Relaxed structures: Au5Sn with Zn on 4 of 20 Au sites

The cell and atoms relaxed within their starting symmetry. The learned potential PET-MAD chose the sites of any additives.

The crystal (Au16Sn4Zn4), relaxed in r2SCAN:
24
Lattice="7.4655 -0.3359 0.4213 0.3954 7.6513 0.1749 3.6342 3.1608 8.1529" pbc="T T T"
Sn 2.859 -0.1 0.184
Sn 0.702 4.575 0.322
Au 3.54 4.643 0.606
Au 5.906 6.144 0.873
Au 2.366 2.241 1.648
Au 5.842 3.35 1.985
Au 7.942 7.788 2.201
Au 5.218 8.322 2.629
Au 2.047 4.684 3.074
Zn 4.615 5.661 3.097
Au 2.601 7.393 3.373
Zn 7.711 2.336 3.61
Sn 3.909 2.722 4.156
Au 6.229 4.348 4.707
Sn 7.191 6.903 4.708
Zn 2.606 5.796 5.48
Au 4.458 7.81 5.539
Au 8.935 3.051 6.037
Au 6.817 9.354 6.017
Au 9.144 7.854 6.604
Au 3.986 2.694 7.012
Au 4.761 5.403 6.987
Au 7.654 5.412 7.208
Zn 9.793 4.504 8.359
